Relaxed structures from a DFT study of an adlayer of Cp on Ru(10-15)

They can include metastable forms and reference structures, such as a clean host or a free molecule. Learned potentials proposed many of the starting structures, and made any amorphous part.

A slab (C35H35Ru80), relaxed in rev-vdW-DF2 with the first 40 atoms held:
150
Lattice="12.5651 0 0 -1.1695 10.7792 0 0 0 25" pbc="T T F"
Ru 6.883 0.747 6
Ru 6.591 3.442 6
Ru 6.299 6.136 6
Ru 6.006 8.831 6
Ru 0.308 0.034 6.134
Ru 0.016 2.728 6.134
Ru -0.276 5.423 6.134
Ru -0.569 8.118 6.134
Ru 4.544 1.856 6.803
Ru 4.252 4.551 6.803
Ru 3.96 7.246 6.803
Ru 3.667 9.941 6.803
Ru 10.535 1.143 6.937
Ru 10.242 3.838 6.937
Ru 9.95 6.533 6.937
Ru 9.657 9.227 6.937
Ru 2.498 0.271 7.607
Ru 2.205 2.966 7.607
Ru 1.913 5.661 7.607
Ru 1.621 8.355 7.607
Ru 8.196 2.252 7.741
Ru 7.903 4.947 7.741
Ru 7.611 7.642 7.741
Ru 7.318 10.337 7.741
Ru 0.159 1.381 8.411
Ru -0.134 4.075 8.411
Ru -0.426 6.77 8.411
Ru -0.718 9.465 8.411
Ru 6.149 0.667 8.544
Ru 5.857 3.362 8.544
Ru 5.564 6.057 8.544
Ru 5.272 8.752 8.544
Ru 10.385 2.49 9.214
Ru 10.092 5.185 9.214
Ru 9.8 7.88 9.214
Ru 9.508 10.574 9.214
Ru 3.81 1.777 9.348
Ru 3.518 4.471 9.348
Ru 3.225 7.166 9.348
Ru 2.933 9.861 9.348
Ru 8.37 0.904 10.014
Ru 8.063 3.612 10.001
Ru 7.787 6.3 10.044
Ru 7.477 8.993 9.999
Ru 1.772 0.184 10.121
Ru 1.472 2.898 10.118
Ru 1.185 5.579 10.13
Ru 0.883 8.284 10.125
Ru 5.682 4.711 10.744
Ru 5.985 2.009 10.772
Ru 5.395 7.372 10.759
Ru 5.105 10.09 10.75
Ru 11.948 1.301 10.96
Ru 11.658 4.009 10.961
Ru 11.362 6.715 10.976
Ru 11.081 9.39 10.972
Ru 3.953 0.444 11.605
Ru 3.665 3.128 11.605
Ru 3.378 5.819 11.626
Ru 3.072 8.484 11.605
Ru 9.602 2.417 11.789
Ru 9.286 5.12 11.823
Ru 9.017 7.812 11.821
Ru 8.726 10.513 11.787
Ru 1.607 1.548 12.319
Ru 1.297 4.23 12.31
Ru 0.728 9.634 12.312
Ru 7.517 0.797 12.424
Ru 7.219 3.448 12.408
Ru 1.03 6.936 12.373
Ru 6.547 8.835 12.422
Ru 6.898 6.146 12.478
Ru 12.198 0.008 13.183
Ru 11.943 2.68 13.244
Ru 11.596 5.389 13.169
Ru 4.355 10.014 13.224
Ru 5.306 1.832 13.336
Ru 4.977 4.599 13.318
Ru 4.689 7.325 13.332
Ru 11.386 8.081 13.3
C 8.128 8.884 13.753
C 8.365 10.322 13.923
C 8.637 4.835 13.971
C 8.376 3.372 14.116
H 8.658 0.141 14.235
C 9.733 2.724 14.189
H 7.132 8.501 14.232
C 2.265 2.036 14.309
H 3.28 2.441 14.346
C 9.277 8.139 14.262
C 1.962 0.646 14.444
H 7.848 5.503 14.385
C 1.614 7.549 14.427
H 2.572 8.073 14.425
H 1.555 10.643 14.438
C 9.994 5.072 14.528
H 2.314 5.455 14.53
C 1.464 6.136 14.5
H 9.754 1.779 14.722
C 10.639 3.775 14.694
H 9.113 7.172 14.719
C 9.589 10.463 14.703
C 1.097 2.796 14.769
H 7.708 3.033 14.922
C 0.376 8.171 14.907
C 10.147 9.128 14.878
C 0.653 0.508 15.044
C 0.13 5.829 15.015
H 4.649 10.148 15.115
C 5.689 0.519 15.217
C 0.127 1.851 15.229
H 5.426 2.978 15.206
H 1.182 3.797 15.17
C -0.513 7.105 15.262
H 10.067 5.766 15.368
H 4.526 6.443 15.431
H 0.388 9.131 15.412
H 10.799 0.381 15.541
C 5.208 4.045 15.451
C 4.935 7.47 15.528
H 7.914 0.916 15.572
H 11.164 3.64 15.64
H 7.145 6.988 15.57
H -0.027 5.018 15.726
H 2.973 3.85 15.814
H 10.678 8.927 15.806
H -0.715 10.53 15.8
C 6.893 1.028 15.916
C 6.335 7.606 15.941
H 11.945 2.057 15.993
H 11.244 7.187 15.985
H 3.575 0.468 16.084
C 3.923 4.255 16.13
C 4.605 0.781 16.191
H 7.276 4.592 16.233
C 6.198 4.609 16.375
C 4.199 8.335 16.45
H 3.116 8.434 16.49
C 6.424 8.526 16.96
C 6.531 1.594 17.11
C 5.111 1.441 17.278
C 4.136 4.939 17.304
C 5.093 8.952 17.296
C 5.551 5.144 17.462
H 7.337 8.847 17.463
H 7.202 2.075 17.82
H 3.369 5.256 18.009
H 4.534 1.803 18.128
H 4.839 9.664 18.079
H 6.022 5.666 18.293

A slab (C35H35Ru80), relaxed in rev-vdW-DF2 with the first 40 atoms held:
150
Lattice="12.5651 0 0 -1.1695 10.7792 0 0 0 25" pbc="T T F"
Ru 6.883 0.747 6
Ru 6.591 3.442 6
Ru 6.299 6.136 6
Ru 6.006 8.831 6
Ru 0.308 0.034 6.134
Ru 0.016 2.728 6.134
Ru -0.276 5.423 6.134
Ru -0.569 8.118 6.134
Ru 4.544 1.856 6.803
Ru 4.252 4.551 6.803
Ru 3.96 7.246 6.803
Ru 3.667 9.941 6.803
Ru 10.535 1.143 6.937
Ru 10.242 3.838 6.937
Ru 9.95 6.533 6.937
Ru 9.657 9.227 6.937
Ru 2.498 0.271 7.607
Ru 2.205 2.966 7.607
Ru 1.913 5.661 7.607
Ru 1.621 8.355 7.607
Ru 8.196 2.252 7.741
Ru 7.903 4.947 7.741
Ru 7.611 7.642 7.741
Ru 7.318 10.337 7.741
Ru 0.159 1.381 8.411
Ru -0.134 4.075 8.411
Ru -0.426 6.77 8.411
Ru -0.718 9.465 8.411
Ru 6.149 0.667 8.544
Ru 5.857 3.362 8.544
Ru 5.564 6.057 8.544
Ru 5.272 8.752 8.544
Ru 10.385 2.49 9.214
Ru 10.092 5.185 9.214
Ru 9.8 7.88 9.214
Ru 9.508 10.574 9.214
Ru 3.81 1.777 9.348
Ru 3.518 4.471 9.348
Ru 3.225 7.166 9.348
Ru 2.933 9.861 9.348
Ru 8.383 0.916 10.031
Ru 8.068 3.603 10.014
Ru 7.794 6.299 10.043
Ru 7.479 8.992 9.997
Ru 1.767 0.185 10.122
Ru 1.468 2.897 10.119
Ru 1.183 5.577 10.128
Ru 0.882 8.285 10.123
Ru 5.689 4.713 10.743
Ru 5.108 10.092 10.741
Ru 5.977 1.995 10.768
Ru 5.397 7.367 10.752
Ru 11.942 1.313 10.979
Ru 11.658 4.007 10.983
Ru 11.361 6.706 10.994
Ru 11.082 9.388 10.979
Ru 3.947 0.438 11.595
Ru 3.662 3.127 11.601
Ru 3.38 5.82 11.615
Ru 3.075 8.486 11.594
Ru 9.298 5.12 11.822
Ru 9.019 7.804 11.828
Ru 8.726 10.504 11.789
Ru 9.579 2.417 11.873
Ru 1.62 1.549 12.33
Ru 1.314 4.238 12.31
Ru 0.727 9.633 12.313
Ru 7.501 0.779 12.42
Ru 7.141 3.448 12.431
Ru 1.047 6.938 12.364
Ru 6.551 8.838 12.421
Ru 6.876 6.155 12.467
Ru 11.634 5.387 13.189
Ru 4.357 10.012 13.218
Ru 11.042 10.775 13.182
Ru 5.29 1.821 13.347
Ru 11.984 2.683 13.3
Ru 4.976 4.599 13.318
Ru 4.693 7.32 13.327
Ru 11.415 8.08 13.329
C 8.165 8.86 13.74
C 8.714 3.354 13.866
C 8.44 10.289 13.938
C 8.91 4.825 13.958
H 8.748 0.129 14.238
H 7.154 8.499 14.214
C 2.288 2.039 14.331
C 9.932 2.691 14.347
H 7.783 2.912 14.337
H 8.035 5.401 14.325
C 9.289 8.082 14.267
C 2.03 0.638 14.428
H 3.285 2.482 14.365
C 1.706 7.532 14.389
H 2.67 8.05 14.385
H 1.649 10.662 14.405
H 2.376 5.423 14.494
C 1.539 6.122 14.475
C 10.17 5.038 14.683
H 9.109 7.104 14.692
C 9.653 10.388 14.736
H 9.849 1.73 14.839
C 1.101 2.752 14.818
C 10.779 3.735 14.894
C 0.482 8.175 14.882
C 10.169 9.039 14.915
C 0.72 0.441 15.019
C 0.212 5.838 15.01
H 4.665 10.117 15.097
C 5.681 0.488 15.199
C 0.163 1.762 15.248
H 5.26 2.872 15.209
H 1.168 3.738 15.26
C -0.412 7.123 15.262
H 7.904 0.965 15.449
C 5.15 3.966 15.421
H 0.523 9.134 15.387
H 10.204 5.753 15.505
H 4.521 6.391 15.455
H 7.153 6.862 15.49
C 4.961 7.405 15.522
H 10.868 0.292 15.585
H 0.066 5.044 15.741
C 6.898 1.039 15.843
H 11.348 3.591 15.809
H -0.625 10.441 15.756
C 6.377 7.507 15.886
H 10.667 8.823 15.858
H 11.977 1.915 16.019
H 2.94 3.928 15.972
H 7.31 4.351 16.014
H 11.387 7.212 16.027
H 3.607 0.372 16.156
C 4.634 0.714 16.222
C 3.943 4.256 16.212
C 6.254 4.456 16.253
C 4.28 8.307 16.449
H 3.201 8.435 16.521
C 6.525 8.445 16.883
C 6.574 1.584 17.058
C 5.17 1.383 17.29
H 7.465 8.751 17.345
C 5.219 8.915 17.254
C 4.309 4.911 17.363
C 5.743 5.03 17.391
H 7.262 2.08 17.74
H 5.011 9.647 18.032
H 3.632 5.273 18.137
H 4.622 1.72 18.169
H 6.318 5.513 18.18

A slab (C35H35Ru80), relaxed in rev-vdW-DF2 with the first 40 atoms held:
150
Lattice="12.5651 0 0 -1.1695 10.7792 0 0 0 25" pbc="T T F"
Ru 6.883 0.747 6
Ru 6.591 3.442 6
Ru 6.299 6.136 6
Ru 6.006 8.831 6
Ru 0.308 0.034 6.134
Ru 0.016 2.728 6.134
Ru -0.276 5.423 6.134
Ru -0.569 8.118 6.134
Ru 4.544 1.856 6.803
Ru 4.252 4.551 6.803
Ru 3.96 7.246 6.803
Ru 3.667 9.941 6.803
Ru 10.535 1.143 6.937
Ru 10.242 3.838 6.937
Ru 9.95 6.533 6.937
Ru 9.657 9.227 6.937
Ru 2.498 0.271 7.607
Ru 2.205 2.966 7.607
Ru 1.913 5.661 7.607
Ru 1.621 8.355 7.607
Ru 8.196 2.252 7.741
Ru 7.903 4.947 7.741
Ru 7.611 7.642 7.741
Ru 7.318 10.337 7.741
Ru 0.159 1.381 8.411
Ru -0.134 4.075 8.411
Ru -0.426 6.77 8.411
Ru -0.718 9.465 8.411
Ru 6.149 0.667 8.544
Ru 5.857 3.362 8.544
Ru 5.564 6.057 8.544
Ru 5.272 8.752 8.544
Ru 10.385 2.49 9.214
Ru 10.092 5.185 9.214
Ru 9.8 7.88 9.214
Ru 9.508 10.574 9.214
Ru 3.81 1.777 9.348
Ru 3.518 4.471 9.348
Ru 3.225 7.166 9.348
Ru 2.933 9.861 9.348
Ru 8.371 0.911 10.044
Ru 8.062 3.604 9.999
Ru 7.786 6.294 10.014
Ru 7.479 9.002 10
Ru 1.77 0.189 10.13
Ru 1.468 2.894 10.125
Ru 1.187 5.575 10.121
Ru 0.887 8.288 10.117
Ru 5.098 10.101 10.744
Ru 5.979 1.983 10.76
Ru 5.69 4.701 10.75
Ru 5.4 7.399 10.771
Ru 11.947 1.326 10.976
Ru 11.665 4.002 10.97
Ru 11.363 6.691 10.961
Ru 11.073 9.399 10.96
Ru 3.964 0.43 11.627
Ru 3.657 3.095 11.605
Ru 3.367 5.835 11.605
Ru 3.08 8.518 11.605
Ru 9.602 2.423 11.82
Ru 9.31 5.124 11.788
Ru 9.017 7.808 11.79
Ru 8.7 10.511 11.822
Ru 1.312 4.245 12.312
Ru 1.022 6.939 12.322
Ru 0.712 9.62 12.309
Ru 1.615 1.547 12.372
Ru 7.132 3.447 12.422
Ru 6.932 6.187 12.424
Ru 6.633 8.839 12.407
Ru 7.483 0.757 12.479
Ru 12.179 0.001 13.169
Ru 4.939 4.626 13.225
Ru 11.614 5.4 13.183
Ru 11.358 8.072 13.243
Ru 5.275 1.938 13.335
Ru 11.97 2.692 13.299
Ru 4.721 7.222 13.335
Ru 4.39 9.99 13.32
C 8.712 3.501 13.753
C 8.946 4.939 13.924
C 8.052 10.238 13.972
C 7.784 8.776 14.118
H 7.716 3.117 14.233
H 8.068 5.535 14.238
C 9.139 8.123 14.186
C 9.864 2.758 14.262
C 1.679 7.442 14.313
H 2.691 7.852 14.347
H 8.433 0.131 14.384
C 2.201 2.159 14.424
H 3.162 2.678 14.42
H 2.147 5.271 14.438
C 1.381 6.05 14.445
H 2.891 0.062 14.531
C 2.044 0.747 14.5
C 9.409 10.47 14.529
H 9.701 1.793 14.723
C 10.171 5.084 14.701
H 9.158 7.177 14.719
C 10.051 9.17 14.692
C 0.506 8.196 14.773
C 0.967 2.789 14.902
C 10.733 3.751 14.875
H 7.116 8.442 14.927
C 0.708 0.448 15.016
C 0.071 5.905 15.042
H 5.23 4.772 15.117
C 5.101 5.921 15.218
C -0.46 7.246 15.23
H 4.829 8.387 15.207
H 0.586 9.196 15.175
C 0.072 1.728 15.26
H 10.655 0.383 15.37
H 5.123 1.061 15.429
H 0.984 3.751 15.402
C 5.522 2.091 15.531
H 10.213 5.781 15.539
C 4.614 9.454 15.459
H 7.736 1.625 15.584
H 7.326 6.323 15.566
H 10.575 9.032 15.638
H -0.623 10.42 15.73
H 11.267 3.552 15.801
H -0.123 5.147 15.797
H 2.38 9.257 15.835
C 6.306 6.432 15.914
H 11.832 1.816 15.987
C 6.92 2.238 15.951
H 11.357 7.447 15.993
H 2.988 5.869 16.091
C 3.332 9.661 16.146
C 4.019 6.184 16.195
H 6.685 10.001 16.229
C 5.609 10.016 16.378
C 4.775 2.949 16.451
H 3.691 3.038 16.487
C 6.996 3.158 16.971
C 5.946 7 17.108
C 5.66 3.573 17.301
C 4.527 6.846 17.28
C 3.553 10.342 17.321
H 7.905 3.486 17.477
C 4.968 10.547 17.471
H 6.62 7.482 17.815
H 2.79 10.656 18.033
H 5.396 4.282 18.083
H 3.953 7.208 18.131
H 6.613 0.288 18.3

A slab (C35H35Ru80), relaxed in rev-vdW-DF2 with the first 40 atoms held:
150
Lattice="12.5651 0 0 -1.1695 10.7792 0 0 0 25" pbc="T T F"
Ru 6.883 0.747 6
Ru 6.591 3.442 6
Ru 6.299 6.136 6
Ru 6.006 8.831 6
Ru 0.308 0.034 6.134
Ru 0.016 2.728 6.134
Ru -0.276 5.423 6.134
Ru -0.569 8.118 6.134
Ru 4.544 1.856 6.803
Ru 4.252 4.551 6.803
Ru 3.96 7.246 6.803
Ru 3.667 9.941 6.803
Ru 10.535 1.143 6.937
Ru 10.242 3.838 6.937
Ru 9.95 6.533 6.937
Ru 9.657 9.227 6.937
Ru 2.498 0.271 7.607
Ru 2.205 2.966 7.607
Ru 1.913 5.661 7.607
Ru 1.621 8.355 7.607
Ru 8.196 2.252 7.741
Ru 7.903 4.947 7.741
Ru 7.611 7.642 7.741
Ru 7.318 10.337 7.741
Ru 0.159 1.381 8.411
Ru -0.134 4.075 8.411
Ru -0.426 6.77 8.411
Ru -0.718 9.465 8.411
Ru 6.149 0.667 8.544
Ru 5.857 3.362 8.544
Ru 5.564 6.057 8.544
Ru 5.272 8.752 8.544
Ru 10.385 2.49 9.214
Ru 10.092 5.185 9.214
Ru 9.8 7.88 9.214
Ru 9.508 10.574 9.214
Ru 3.81 1.777 9.348
Ru 3.518 4.471 9.348
Ru 3.225 7.166 9.348
Ru 2.933 9.861 9.348
Ru 8.37 0.904 10.014
Ru 8.064 3.612 10
Ru 7.787 6.3 10.044
Ru 7.477 8.993 9.999
Ru 1.772 0.184 10.121
Ru 1.472 2.898 10.118
Ru 1.186 5.578 10.13
Ru 0.883 8.283 10.125
Ru 5.682 4.71 10.743
Ru 5.985 2.008 10.771
Ru 5.394 7.372 10.76
Ru 5.105 10.09 10.75
Ru 11.948 1.301 10.96
Ru 11.658 4.008 10.961
Ru 11.362 6.714 10.977
Ru 11.081 9.39 10.971
Ru 3.952 0.444 11.605
Ru 3.665 3.127 11.606
Ru 3.38 5.819 11.626
Ru 3.072 8.484 11.604
Ru 9.602 2.417 11.789
Ru 9.285 5.119 11.823
Ru 9.017 7.812 11.823
Ru 8.726 10.512 11.788
Ru 1.607 1.548 12.321
Ru 1.297 4.229 12.31
Ru 0.728 9.634 12.312
Ru 7.516 0.796 12.423
Ru 7.218 3.447 12.407
Ru 1.03 6.935 12.37
Ru 6.548 8.835 12.422
Ru 6.897 6.146 12.477
Ru 12.199 0.007 13.182
Ru 11.944 2.68 13.244
Ru 11.595 5.388 13.17
Ru 4.355 10.014 13.225
Ru 5.307 1.832 13.335
Ru 4.977 4.599 13.32
Ru 4.688 7.326 13.334
Ru 11.387 8.079 13.3
C 8.129 8.879 13.756
C 8.366 10.318 13.923
C 8.646 4.84 13.971
C 8.378 3.377 14.112
H 8.659 0.135 14.239
C 9.734 2.724 14.189
H 7.134 8.497 14.236
C 2.264 2.046 14.312
H 3.275 2.457 14.348
C 9.28 8.136 14.265
C 1.969 0.653 14.443
H 7.856 5.509 14.383
C 1.62 7.537 14.421
H 2.582 8.055 14.418
H 1.566 10.655 14.435
C 10 5.072 14.536
H 2.307 5.439 14.527
C 1.461 6.125 14.498
H 9.751 1.778 14.72
C 10.641 3.771 14.699
H 9.117 7.169 14.724
C 9.591 10.461 14.702
C 1.09 2.797 14.775
H 7.71 3.04 14.92
C 0.387 8.169 14.901
C 10.15 9.127 14.878
C 0.659 0.505 15.04
C 0.127 5.828 15.017
H 4.646 10.148 15.116
C 5.689 0.52 15.216
C 0.126 1.845 15.23
H 5.418 2.984 15.205
H 1.169 3.795 15.182
C -0.508 7.109 15.261
H 10.075 5.761 15.379
H 4.511 6.437 15.438
H 0.406 9.131 15.402
H 10.801 0.378 15.54
C 5.203 4.052 15.454
C 4.919 7.465 15.53
H 7.914 0.918 15.563
H 11.166 3.632 15.644
H 7.13 6.987 15.569
H -0.036 5.021 15.73
H 2.97 3.854 15.833
H 10.682 8.928 15.806
H -0.705 10.524 15.793
C 6.895 1.029 15.911
C 6.32 7.604 15.941
H 11.941 2.043 15.992
H 11.253 7.197 15.988
H 3.576 0.473 16.089
C 3.923 4.257 16.145
C 4.607 0.785 16.193
H 7.276 4.595 16.224
C 6.2 4.611 16.374
C 4.183 8.331 16.452
H 3.1 8.427 16.495
C 6.408 8.527 16.958
C 6.537 1.597 17.105
C 5.118 1.446 17.278
C 4.146 4.933 17.322
C 5.077 8.951 17.296
C 5.561 5.138 17.47
H 7.323 8.85 17.457
H 7.212 2.078 17.811
H 3.384 5.245 18.036
H 4.544 1.809 18.129
H 4.823 9.664 18.078
H 6.038 5.654 18.301
